Relaxed crystal structures

Na8As2Se (C2/m), relaxed in r2SCAN+rVV10:
{"group": "C2/m", "cell": {"a": 17.095, "b": 4.902, "c": 6.898, "beta": 113.21}, "sites": [["Na", "4i", 0.1038, 0, 0.4379], ["Na", "4i", 0.1668, 0, 0.9439], ["Na", "4i", 0.2892, 0, 0.7003], ["Na", "4i", 0.4847, 0, 0.2357], ["As", "4i", 0.3317, 0, 0.3266], ["Se", "2a", 0, 0, 0]]}

LiYAsH (P4/nmm), relaxed in r2SCAN+rVV10:
{"group": "P4/nmm", "origin": 2, "cell": {"a": 3.852, "c": 8.272}, "sites": [["Li", "2a", 0.75, 0.25, 0], ["Y", "2c", 0.25, 0.25, 0.3474], ["As", "2c", 0.25, 0.25, 0.7951], ["H", "2b", 0.75, 0.25, 0.5]]}

Sr4SbAsO (I4mm), relaxed in r2SCAN+rVV10:
{"group": "I4mm", "cell": {"a": 4.871, "c": 17.063}, "sites": [["Sr", "2a", 0, 0, 0], ["Sr", "2a", 0, 0, 0.3498], ["Sr", "4b", 0, 0.5, 0.1608], ["Sb", "2a", 0, 0, 0.8039], ["As", "2a", 0, 0, 0.5317], ["O", "2a", 0, 0, 0.1465]]}

CaAs2P (P-1), relaxed in r2SCAN+rVV10:
{"group": "P-1", "cell": {"a": 5.79, "b": 5.764, "c": 5.839, "alpha": 80, "beta": 69.63, "gamma": 75.71}, "sites": [["Ca", "2i", 0.1449, 0.1868, 0.1463], ["As", "2i", 0.2835, 0.101, 0.6071], ["As", "2i", 0.3139, 0.6429, 0.1091], ["P", "2i", 0.3027, 0.5033, 0.5109]]}

LiYAsH (P4/nmm), relaxed in r2SCAN+rVV10:
{"group": "P4/nmm", "origin": 2, "cell": {"a": 4.026, "c": 8.399}, "sites": [["Li", "2a", 0.75, 0.25, 0], ["Y", "2c", 0.25, 0.25, 0.3369], ["As", "2c", 0.25, 0.25, 0.6916], ["H", "2c", 0.25, 0.25, 0.073]]}
